Relaxed structures: amorphous Ti73Ge18Ta9 oxide

A learned potential made each cell by melting and quenching, and DFT then relaxed it at 0 K.

A cell of the glass, with its volume free (Ge6O65Ta2Ti24), relaxed in r2SCAN+rVV10:
97
Lattice="10.4676 0 0 0 10.4676 0 0 0 10.4676" pbc="T T T"
Ti 1.891 3.984 0.2
Ti 7.888 6.583 0.298
O 8.354 8.332 0.3
Ti 2.383 10.36 0.334
Ti 8.11 10.079 0.564
O 4.317 9.115 0.72
Ti 5.189 0.246 0.787
Ti 7.097 3.374 0.812
O 4.284 6.443 0.857
O 6.577 5.182 1.149
O 1.132 0.942 1.152
O 5.759 2.253 1.168
O 0.285 3.71 1.186
O 1.883 8.723 1.204
Ge 3.397 7.796 1.627
O 2.885 3.799 1.756
O 8.989 5.567 1.825
O 3.697 0.892 1.868
O 6.665 10.416 1.913
O 8.939 0.559 2.034
O 7.169 7.245 2.327
O 2.245 6.506 2.399
Ge 0.139 0.709 2.536
O 9.99 7.874 2.479
O 8.078 3.071 2.571
Ti 4.27 2.427 2.661
Ta 9.844 4.123 2.708
O 5.021 4.248 2.914
Ti 6.043 5.796 3.015
Ti 3.152 5.049 3.219
Ti 1.192 8.22 3.159
Ti 8.716 6.955 3.279
O 3.307 8.649 3.278
Ta 7.316 1.389 3.483
O 10.453 2.218 3.487
O 1.1 4.518 3.615
O 4.519 6.549 3.609
O 0.691 9.919 3.57
O 5.475 1.462 3.706
O 3.208 3.072 4.056
O 9.498 5.431 4.392
O 8.055 0.049 4.547
O 7.091 5.695 4.454
Ti 1.491 2.746 4.582
O 1.059 7.322 4.727
Ti 4.355 8.137 4.782
O 5.989 8.765 4.801
O 1.966 1.088 5.018
O 8.604 7.836 4.966
O 7.286 2.53 5.06
O 2.762 5.375 5.096
Ti 0.811 5.692 5.463
Ti 7.608 9.176 5.723
O 3.589 9.52 5.86
O 0.737 3.611 5.99
Ti 8.147 6.089 6.02
O 5.06 4.268 6.112
O 4.471 6.982 6.315
Ge 1.91 0.228 6.512
Ti 6.461 3.216 6.533
Ti 3.589 5.222 6.736
O 9.828 6.1 6.797
O 0.994 9.251 6.78
O 7.122 7.414 6.933
O 6.339 10.439 6.912
O 7.596 4.64 7.076
O 1.684 5.858 7.244
O 8.721 9.742 7.227
Ge 4.629 10.109 7.18
O 0.684 1.292 7.377
O 2.881 3.459 7.4
O 3.338 0.812 7.491
Ge 1.126 2.965 7.722
O 8.028 2.228 7.779
O 5.407 2.34 7.861
Ti 5.545 7.265 7.92
Ti 7.774 0.505 8.277
Ti 0.034 9.407 8.344
O 10.297 4.03 8.355
O 4.458 5.809 8.433
O 4.766 8.822 8.361
Ge 0.273 5.952 8.519
Ti 3.874 2.404 8.782
Ti 8.406 3.818 8.838
O 0.018 7.718 8.81
O 1.511 9.984 9.324
O 1.82 2.609 9.435
O 9.176 0.087 9.527
O 6.649 4.105 9.527
O 8.962 5.682 9.513
O 6.429 6.801 9.607
O 6.693 0.147 9.843
O 3.949 0.896 9.896
O 1.415 5.524 9.885
O 3.997 3.857 9.979
Ti 5.118 5.343 10.134
O 8.544 2.793 10.346

A cell of the glass, with its volume free (Ge6O68Ta4Ti23), relaxed in r2SCAN+rVV10:
101
Lattice="10.8653 0 0 0 10.8653 0 0 0 10.8653" pbc="T T T"
O 3.347 7.03 0.218
O 5.152 0.624 0.291
O 0.17 0.753 0.252
O 3.007 9.406 0.283
Ti 6.6 10.366 0.349
O 9.303 2.849 0.546
O 0.643 7.552 0.514
Ti 9.618 8.587 0.894
Ge 7.142 4.334 1.109
O 5.876 5.556 1.319
Ti 2.119 3.957 1.441
O 7.977 9.26 1.411
O 0.181 4.882 1.487
Ti 3.615 8.182 1.582
O 2.195 0.467 1.696
O 6.47 2.867 1.742
Ti 5.253 1.566 1.849
O 5.324 9.041 1.802
O 10.664 9.7 1.879
O 3.601 2.859 1.968
O 9.564 7.149 1.985
O 6.661 0.292 2.236
Ti 0.366 0.483 2.237
O 0.996 2.643 2.172
Ti 10.041 3.475 2.156
O 8.455 4.761 2.232
Ta 0.771 6.685 2.158
O 2.311 5.473 2.435
O 9.609 1.358 2.617
O 2.104 8.006 2.715
Ge 5.745 6.1 2.963
Ti 6.69 9.447 2.984
O 7.049 7.312 3.125
O 4.303 7.025 3.173
O 4.347 0.848 3.343
Ti 2.829 1.742 3.324
Ti 8.646 6.522 3.644
O 1.263 0.734 3.98
O 9.999 3.328 4.008
O 10.608 6.485 4.012
O 5.883 4.864 4.152
Ti 8.921 1.387 4.341
O 8.175 10.549 4.383
O 0.117 9.434 4.551
O 6.153 9.242 4.727
O 7.606 2.48 4.779
Ti 3.281 6.875 4.838
O 2.891 2.629 4.895
O 8.441 5.25 4.878
O 8.741 7.989 4.999
O 1.195 4.607 5.21
Ti 10.252 4.611 5.315
Ti 6.678 3.874 5.492
O 1.645 7.352 5.455
Ta 10.72 7.899 5.583
O 3.687 5.314 5.683
Ta 1.163 10.718 5.697
O 10.01 0.908 5.784
O 4.275 7.863 5.849
O 2.822 10.017 5.888
Ta 7.612 9.514 5.966
O 5.307 2.8 6.062
Ti 2.607 3.964 6.092
O 10.07 3.511 6.705
O 10.373 6.223 6.72
O 7.501 0.302 7.049
O 1.252 1.286 7.002
O 0.434 9.245 6.971
O 7.28 4.37 7.137
Ti 4.257 9.262 7.058
O 6.293 8.783 7.269
O 4.602 0.184 7.382
Ge 4.75 1.9 7.446
Ti 10.383 1.86 7.365
O 8.833 8.793 7.406
O 3.33 2.925 7.781
O 1.571 4.45 7.896
Ge 0.304 5.659 8.219
Ge 7.409 1.227 8.546
O 3.446 8.566 8.492
O 9.96 0.264 8.57
O 8.713 2.436 8.557
Ti 10.414 9.419 8.63
O 5.925 2.106 8.738
Ti 8.062 4.751 8.739
Ti 7.483 8.246 8.749
O 7.446 6.514 8.825
O 1.06 7.104 8.81
O 0.289 2.528 9.122
Ge 2.046 3.01 9.111
O 9.824 5.087 9.154
O 1.081 9.623 9.65
O 2.644 1.426 9.79
Ti 2.313 8.025 9.868
O 9.211 8.621 9.88
O 6.405 9.07 9.971
O 7.866 0.576 10.169
Ti 9.769 1.698 10.181
O 7.272 4.203 10.253
O 2.283 4.063 10.503
Ti 2.001 0.103 10.763

A cell of the glass, with its volume free (Ge6O65Ta2Ti24), relaxed in r2SCAN+rVV10:
97
Lattice="10.2621 0 0 0 10.2621 0 0 0 10.2621" pbc="T T T"
Ti 6.983 0.833 0.193
O 9.78 6.641 0.191
Ti 6.441 4.294 0.331
O 4.43 7.897 0.303
O 5.57 10.087 0.276
O 9.896 1.783 0.459
O 4.677 5.244 0.528
O 6.586 2.493 0.657
Ta 8.762 8.102 0.714
O 3.382 1.229 0.777
O 6.788 7.807 1.032
Ti 3.894 9.624 0.985
O 8.457 4.247 1.164
O 8.193 10.106 1.243
Ti 10.192 3.432 1.407
Ti 3.396 6.771 1.399
O 10.221 8.818 1.812
Ti 9.934 0.529 1.901
O 2.568 8.297 1.953
O 1.582 3.049 2.125
O 6.456 4.955 2.176
O 4.3 3.091 2.282
O 1.479 0.393 2.402
Ti 2.942 1.938 2.506
O 8.365 6.913 2.498
O 2.858 5.45 2.635
O 4.627 9.804 2.661
O 10.119 4.828 2.844
Ge 8.247 5.098 2.756
O 4.861 6.831 2.767
Ge 6.524 7.446 2.848
O 9.353 2.043 2.861
Ti 4.672 4.736 2.869
Ge 1.253 8.849 3.211
O 6.669 1.423 3.534
Ti 1.348 5.352 3.802
O 1.039 7.121 3.781
O 6.745 8.836 3.984
O 9.925 9.769 4.02
Ti 5.44 0.201 4.099
Ge 8.069 2.304 4.084
O 3.815 1.315 4.212
O 7.993 4.034 4.189
O 7.016 6.379 4.383
O 5.155 4.432 4.538
O 2.477 3.892 4.622
O 2.285 9.35 4.592
O 1.286 1.421 5.421
Ge 10.057 0.508 5.465
Ti 2.852 0.433 5.611
O 8.706 1.616 5.559
O 0.719 5.143 5.608
Ti 7.758 7.794 5.557
Ti 5.878 5.564 5.742
O 4.947 7.143 5.723
O 9.51 7.641 5.791
O 4.804 9.797 5.856
O 6.056 1.715 6.264
O 2.426 7.208 6.276
Ta 2.18 3.769 6.455
Ti 0.686 6.729 6.545
O 7.516 9.352 6.651
O 6.654 4.211 6.82
O 7.283 6.597 6.845
O 3.244 2.139 6.911
O 4.05 4.465 6.928
Ti 3.949 7.955 6.94
O 10.036 10.011 7.107
O 2.674 9.629 7.233
Ti 5.948 0.218 7.291
Ti 5.154 2.957 7.337
O 0.554 3.099 7.293
O 9.662 5.734 7.835
O 1.977 5.199 7.894
Ti 7.956 5.041 7.977
O 5.343 8.83 8.18
Ge 8.605 9.507 8.152
O 4.512 6.595 8.333
O 0.989 7.606 8.32
O 4.942 1.311 8.473
O 7.566 0.637 8.636
Ti 1.339 9.49 8.594
O 8.419 3.39 8.677
O 1.275 1.186 8.818
Ti 10.123 2.673 8.858
O 5.387 3.838 8.991
Ti 3.743 4.986 9.053
Ti 3.075 1.542 9.153
O 7.751 8.231 9.16
O 2.939 3.259 9.341
Ti 0.779 5.966 9.277
O 7.04 5.755 9.441
Ti 5.875 7.55 9.423
O 9.813 9.359 9.53
O 2.626 9.521 9.784
O 0.441 4.066 9.948
O 2.395 6.037 10.213

A cell of the glass, with its volume free (Ge5O68Ta4Ti24), relaxed in r2SCAN+rVV10:
101
Lattice="10.6999 0 0 0 10.6999 0 0 0 10.6999" pbc="T T T"
O 0.87 2.577 0.047
O 9.322 0.491 0.113
O 5.412 4.936 0.1
Ti 2.06 3.885 0.439
Ti 7.433 1.055 0.457
Ti 0.551 7.83 0.457
Ti 5.277 6.651 0.612
O 1.112 9.617 0.627
Ta 0.594 0.756 0.695
O 3.992 9.92 0.722
O 3.595 7.439 0.837
O 7.099 10.039 0.848
O 9.454 8.348 0.864
Ti 3.915 1.021 1.032
O 3.477 2.986 0.967
O 6.814 7.381 1.079
O 9.761 4.163 1.611
Ti 7.927 8.676 1.715
O 2.168 1.098 1.864
O 1.242 7.134 1.937
O 10.253 1.057 2.23
O 1.665 4.279 2.207
O 7.445 1.596 2.313
O 4.632 1.45 2.645
O 4.865 6.418 2.561
Ti 2.93 7.131 2.729
O 6.778 4.329 2.783
Ti 2.863 2.796 3.068
Ti 5.867 2.797 3.203
Ti 10.588 4.116 3.24
O 8.254 9.722 3.245
O 4.245 3.835 3.333
O 3.28 8.763 3.345
O 7.766 6.72 3.369
Ge 6.214 5.811 3.504
Ta 8.958 1.108 3.607
O 9.315 2.897 3.992
O 10.308 5.708 4.086
O 1.217 3.066 4.166
O 6.116 8.403 4.343
O 2.767 6.338 4.374
O 10.355 0.127 4.57
Ge 8.882 6.459 4.731
Ti 4.421 8.902 4.772
O 5.947 2.581 4.944
O 3.162 2.073 4.975
Ti 7.565 9.273 4.993
O 4.859 10.605 5.057
O 7.813 0.526 5.156
O 5.54 5.706 5.15
O 8.888 8.063 5.429
Ti 4.683 1.476 5.809
O 8.093 5.24 5.775
Ti 1.691 2.952 6.011
Ti 3.246 6.289 6.133
Ge 0.127 10.438 6.158
O 0.13 3.957 6.328
O 4.088 7.974 6.263
O 2.862 4.344 6.356
O 0.923 8.939 6.435
O 1.13 1.11 6.634
Ge 6.319 5.557 6.751
O 6.908 9.639 6.81
O 8.629 2.417 6.862
Ti 7.752 0.875 7.08
Ta 9.244 4.181 7.231
O 6.021 1.489 7.315
O 1.91 6.72 7.275
O 9.445 10.492 7.292
O 3.686 1.033 7.381
O 4.63 5.537 7.508
O 6.809 7.082 7.465
O 9.483 6.138 7.738
O 7.076 4.337 7.822
O 2.055 2.862 8.095
Ge 1.34 8.228 8.055
Ti 3.421 4.224 8.286
Ti 6.423 8.641 8.28
Ti 2.022 1.029 8.404
O 2.523 9.558 8.49
Ti 4.953 1.104 8.829
O 4.846 3.199 8.87
O 5.08 9.936 8.928
O 7.761 0.545 8.985
O 9.787 3.777 8.991
O 10.438 8.459 8.961
Ti 9.032 6.964 9.199
O 8.004 8.658 9.215
Ti 9.37 10.217 9.191
O 0.447 0.425 9.265
Ti 6.468 4.065 9.649
O 5.098 7.607 9.576
O 2.662 4.932 9.74
O 3.201 1.095 9.833
O 1.943 7.62 9.773
O 7.855 5.581 9.957
Ta 3.611 8.771 10.002
O 10.271 6.137 10.386
O 7.701 3.085 10.538
O 5.635 1.386 10.648
Ti 9.243 4.47 10.607

A cell of the glass, with its volume free (Ge7O67Ta2Ti24), relaxed in r2SCAN+rVV10:
100
Lattice="10.5496 0 0 0 10.5496 0 0 0 10.5496" pbc="T T T"
O 3.208 5.193 0.003
O 9.67 1.633 0.064
O 0.789 10.522 0.068
Ge 7.449 9.73 0.245
Ti 2.092 3.537 0.334
Ti 2.432 9.762 0.281
Ti 2.547 6.916 0.613
O 4.099 2.922 0.695
O 7.055 3.009 0.877
O 5.89 5.642 0.859
O 8.958 4.829 1.136
O 6.909 8.3 1.065
O 3.397 0.45 1.291
O 0.928 6.421 1.251
Ti 4.45 4.563 1.426
O 8.116 0.153 1.541
O 5.726 0.922 1.49
Ge 0.06 1.031 1.516
O 2.505 8.535 1.556
O 1.305 2.333 1.686
Ti 5.439 7.519 1.725
Ge 10.025 5.858 2.018
O 2.528 4.369 2.235
O 3.791 6.427 2.187
Ta 7.383 1.842 2.257
O 9.08 7.295 2.359
O 0.519 10.229 2.618
O 9.36 1.884 2.665
O 4.801 9 2.718
Ti 4.503 0.422 2.864
O 4.983 4.13 3.167
O 10.509 4.757 3.324
O 6.301 6.972 3.395
Ti 2.2 3.017 3.533
O 3.4 1.696 3.606
O 6.048 1.497 3.726
O 7.679 3.328 3.69
Ti 2.601 6.003 3.673
O 1.327 7.359 3.763
Ge 8.065 7.434 3.783
Ge 0.706 9.006 3.85
Ti 9.743 3.262 4.018
O 0.718 2.36 4.41
Ti 5.94 3.512 4.487
Ti 5.28 8.306 4.549
O 9.612 8.69 4.473
O 7.212 8.913 4.46
O 2.501 4.519 4.684
O 8.465 6.1 4.83
O 3.857 6.986 4.76
O 4.707 10.2 4.751
O 1.525 9.843 5.182
Ti 8.53 9.74 5.603
O 9.73 0.614 5.736
Ge 5.609 0.807 5.724
O 6.198 4.868 5.691
O 7.383 0.735 5.828
O 9.307 3.542 5.793
O 5.119 2.472 5.917
Ti 8.022 4.908 6.137
Ti 0.961 0.541 6.399
O 5.346 8.192 6.351
O 2.317 1.713 6.675
Ti 3.742 7.095 6.723
O 1.891 6.864 6.878
Ti 8.632 1.88 7.011
O 8.545 8.721 7.041
O 7.323 3.161 7.157
O 5.323 0.105 7.322
O 3.744 4.04 7.494
O 0.927 4.253 7.504
O 8.564 5.955 7.484
O 3.285 8.718 7.603
Ge 2.278 3.126 7.719
O 10.465 1.758 7.808
Ti 5.465 3.458 7.809
O 0.644 9.865 7.852
Ti 1.457 8.169 8.036
O 4.569 6.379 8.129
O 8.297 0.824 8.406
Ti 5.006 9.33 8.36
Ta 8.519 7.618 8.616
Ti 10.379 5.017 8.687
O 10.411 7.059 8.742
O 6.517 8.05 8.682
O 5.179 2.147 8.938
O 8.931 3.953 9.13
O 6.186 4.628 9.09
Ti 9.989 0.592 9.17
O 2.274 2.504 9.387
Ti 5.731 6.48 9.537
O 3.7 10.34 9.484
O 2.058 8.064 9.747
O 8.849 9.238 9.78
O 7.802 6.383 9.899
O 6.084 10.329 9.856
O 0.727 4.51 10.134
Ti 4.69 1.155 10.427
Ti 7.756 4.463 10.382
O 4.556 7.618 10.523

A cell of the glass, with its volume free (Ge5O68Ta4Ti24), relaxed in r2SCAN+rVV10:
101
Lattice="10.5454 0 0 0 10.5454 0 0 0 10.5454" pbc="T T T"
O 0.489 1.681 0.045
O 6.829 5.132 0.126
O 9.726 9.639 0.139
Ti 5.29 9.524 0.182
Ti 3.574 3.735 0.649
O 2.468 6.167 0.612
O 7.75 7.474 0.653
O 1.693 9.902 0.821
O 7.09 10.139 1.001
O 2.992 1.871 1.14
O 10.191 6.132 1.087
Ti 9.624 2.482 1.18
Ti 2.186 7.891 1.16
O 7.931 3.341 1.446
O 3.998 8.257 1.351
O 5.336 2.867 1.455
O 4.664 5.157 1.566
Ti 10.531 9.987 1.834
Ti 6.526 4.43 1.93
Ti 8.941 7.107 1.938
O 9.224 0.822 2.023
O 4.875 10.332 1.963
Ti 4.703 1.51 2.447
O 2.577 4.124 2.449
O 0.803 8.345 2.408
O 0.065 3.125 2.5
O 9.004 8.96 2.602
O 7.903 5.758 2.676
Ta 7.597 10.345 2.938
Ge 3.642 5.508 3.009
O 2.477 6.887 3.039
Ti 1.691 2.583 3.121
Ti 4.712 8.573 3.105
O 1.202 0.558 3.244
O 6.433 1.426 3.463
O 5.01 6.736 3.497
O 6.433 9.012 3.564
O 3.537 1.894 3.777
O 6.264 4.193 3.768
O 10.039 6.601 3.776
Ge 1.074 7.319 4.132
O 3.554 9.435 4.13
O 8.567 0.283 4.478
Ti 8.69 5.522 4.472
O 3.94 4.737 4.607
Ge 2.045 10.232 4.554
O 1.583 3.087 4.817
Ti 6.747 2.712 4.932
O 8.538 3.774 4.92
O 1.054 8.859 5.009
Ti 5.723 5.802 5.123
O 7.357 6.614 5.125
Ti 3.357 3.164 5.39
O 1.542 6.209 5.462
O 5.136 2.482 5.763
O 2.517 0.59 6.019
O 4.745 6.901 6.094
O 8.736 8.763 6.112
Ta 8.551 0.129 6.388
O 10.422 0.738 6.397
O 7.849 2.077 6.355
O 6.408 4.425 6.356
O 9.281 5.631 6.365
O 6.64 10.408 6.539
O 3.355 3.862 7.047
Ti 8.398 3.914 7
Ti 8.547 7.283 7.066
Ti 1.301 6.372 7.239
Ge 1.319 0.623 7.326
O 0.142 7.732 7.448
O 4.423 9.182 7.643
O 6.806 7.355 7.714
Ge 5.435 0.039 7.767
O 9.798 3.11 7.836
Ta 5.107 3.512 7.854
O 4.72 1.579 8.044
O 2.816 6.948 8.047
Ta 4.684 7.269 7.961
O 8.962 10.281 8.327
O 6.981 3.152 8.444
O 5.207 5.465 8.416
O 1.851 1.899 8.454
O 0.751 5.128 8.536
O 8.224 5.233 8.645
O 1.288 10.008 8.656
O 8.812 7.699 8.967
Ti 0.582 3.159 9.124
Ti 10.416 8.736 9.075
O 6.384 10.302 9.279
O 4.37 3.501 9.648
Ti 7.184 6.742 9.588
O 5.492 7.8 9.807
Ti 7.928 3.836 9.885
Ti 8.165 0.09 9.981
O 8.362 1.821 10.127
O 0.965 7.679 10.093
O 3.886 10.412 10.064
Ti 2.227 0.731 10.313
O 1.838 3.937 10.379
O 9.829 3.925 10.357
Ti 0.884 5.645 10.405
